Relaxed structures from a DFT study of C2H4 adsorbed on Si-terminated tetragonal WSi2(112)

They can include metastable forms and reference structures, such as a clean host or a free molecule. Learned potentials proposed many of the starting structures, and made any amorphous part.

A slab (C2H4Si60W24), relaxed in rev-vdW-DF2 with the first 48 atoms held:
90
Lattice="12.8777 0 0 -3.2607 9.6582 0 0 0 25" pbc="T T F"
Si 3.079 3.092 6
Si 9.518 3.092 6
Si -0.154 6.311 6
Si 6.285 6.311 6
Si 3.051 9.531 6
Si 9.49 9.531 6
Si 5.51 2.3 6.67
Si 11.949 2.3 6.67
Si 2.276 5.519 6.67
Si 8.715 5.519 6.67
Si -0.957 8.739 6.67
Si 5.482 8.739 6.67
W 1.479 1.485 7.322
W 7.918 1.485 7.322
W 4.685 4.705 7.322
W 11.124 4.705 7.322
W 1.451 7.924 7.322
W 7.89 7.924 7.322
Si 3.887 0.671 7.973
Si 10.326 0.671 7.973
Si 0.654 3.89 7.973
Si 7.093 3.89 7.973
Si 3.86 7.109 7.973
Si 10.299 7.109 7.973
Si 3.085 3.098 8.643
Si 9.524 3.098 8.643
Si -0.148 6.317 8.643
Si 6.29 6.317 8.643
Si 3.057 9.537 8.643
Si 9.496 9.537 8.643
W 5.493 2.283 9.294
W 11.932 2.283 9.294
W 2.26 5.503 9.294
W 8.699 5.503 9.294
W -0.973 8.722 9.294
W 5.465 8.722 9.294
Si 1.462 1.468 9.946
Si 7.901 1.468 9.946
Si 4.668 4.688 9.946
Si 11.107 4.688 9.946
Si 1.435 7.907 9.946
Si 7.874 7.907 9.946
Si 3.893 0.676 10.616
Si 10.332 0.676 10.616
Si 0.66 3.896 10.616
Si 7.099 3.896 10.616
Si 3.866 7.115 10.616
Si 10.304 7.115 10.616
W 3.086 3.083 11.284
W 9.508 3.092 11.271
W -0.139 6.326 11.334
W 6.285 6.302 11.268
W 3.048 9.533 11.27
W 9.482 9.529 11.268
Si 5.506 2.292 11.879
Si 11.931 2.296 11.876
Si 2.259 5.521 11.903
Si 8.715 5.507 11.883
Si -0.952 8.724 11.878
Si 5.478 8.736 11.876
Si 1.429 1.472 12.73
Si 4.677 4.676 12.735
Si 1.462 7.925 12.694
Si 7.864 7.897 12.746
Si 7.895 1.46 12.752
Si 11.087 4.685 12.754
W 3.915 0.703 13.183
W 10.351 0.7 13.187
W 0.675 3.906 13.155
W 7.117 3.92 13.186
W 3.897 7.128 13.168
W 10.344 7.141 13.187
Si 3.057 3.043 13.89
Si 9.483 3.102 13.892
Si 6.253 6.3 13.882
Si 3.027 9.484 13.88
Si 9.413 9.544 13.878
Si -0.243 6.176 14.03
Si -1.142 9.031 14.339
Si 5.638 2.265 14.388
Si 11.885 2.497 14.377
Si 8.664 5.692 14.393
Si 5.489 8.802 14.374
Si 2.542 5.352 14.468
C 0.531 6.621 15.786
H 0.782 7.691 15.827
C 1.739 5.744 16.155
H -0.325 6.455 16.465
H 1.421 4.801 16.625
H 2.434 6.265 16.831

A slab (C2H4Si60W24), relaxed in rev-vdW-DF2 with the first 48 atoms held:
90
Lattice="12.8777 0 0 -3.2607 9.6582 0 0 0 25" pbc="T T F"
Si 3.079 3.092 6
Si 9.518 3.092 6
Si -0.154 6.311 6
Si 6.285 6.311 6
Si 3.051 9.531 6
Si 9.49 9.531 6
Si 5.51 2.3 6.67
Si 11.949 2.3 6.67
Si 2.276 5.519 6.67
Si 8.715 5.519 6.67
Si -0.957 8.739 6.67
Si 5.482 8.739 6.67
W 1.479 1.485 7.322
W 7.918 1.485 7.322
W 4.685 4.705 7.322
W 11.124 4.705 7.322
W 1.451 7.924 7.322
W 7.89 7.924 7.322
Si 3.887 0.671 7.973
Si 10.326 0.671 7.973
Si 0.654 3.89 7.973
Si 7.093 3.89 7.973
Si 3.86 7.109 7.973
Si 10.299 7.109 7.973
Si 3.085 3.098 8.643
Si 9.524 3.098 8.643
Si -0.148 6.317 8.643
Si 6.29 6.317 8.643
Si 3.057 9.537 8.643
Si 9.496 9.537 8.643
W 5.493 2.283 9.294
W 11.932 2.283 9.294
W 2.26 5.503 9.294
W 8.699 5.503 9.294
W -0.973 8.722 9.294
W 5.465 8.722 9.294
Si 1.462 1.468 9.946
Si 7.901 1.468 9.946
Si 4.668 4.688 9.946
Si 11.107 4.688 9.946
Si 1.435 7.907 9.946
Si 7.874 7.907 9.946
Si 3.893 0.676 10.616
Si 10.332 0.676 10.616
Si 0.66 3.896 10.616
Si 7.099 3.896 10.616
Si 3.866 7.115 10.616
Si 10.304 7.115 10.616
W 3.074 3.105 11.267
W 9.515 3.089 11.267
W -0.154 6.306 11.258
W 6.278 6.307 11.274
W 3.062 9.523 11.258
W 9.489 9.525 11.279
Si 5.471 2.312 11.858
Si 11.943 2.297 11.88
Si 2.266 5.523 11.881
Si 8.714 5.533 11.882
Si -0.966 8.737 11.889
Si 5.487 8.693 11.883
Si 7.95 1.5 12.589
Si 1.456 7.912 12.662
Si 1.478 1.434 12.771
Si 4.689 4.67 12.779
Si 11.103 4.67 12.795
Si 7.848 7.898 12.855
W 3.927 0.69 13.125
W 10.334 0.703 13.191
W 0.689 3.913 13.181
W 7.134 3.906 13.18
W 3.867 7.15 13.197
W 10.342 7.136 13.195
Si -0.142 6.241 13.84
Si 3.104 2.97 13.903
Si 9.534 3.071 13.884
Si 6.246 6.303 13.907
Si 9.508 9.455 13.909
Si 5.942 1.917 14.211
Si 5.122 9.137 14.285
Si -0.702 2.175 14.368
Si 2.582 5.309 14.354
Si 8.831 5.511 14.367
Si -0.465 8.527 14.522
Si 2.569 9.118 14.555
C 0.244 8.608 16.32
C 1.8 8.65 16.282
H 2.213 7.662 16.532
H -0.156 9.528 16.774
H -0.108 7.755 16.922
H 2.185 9.362 17.03
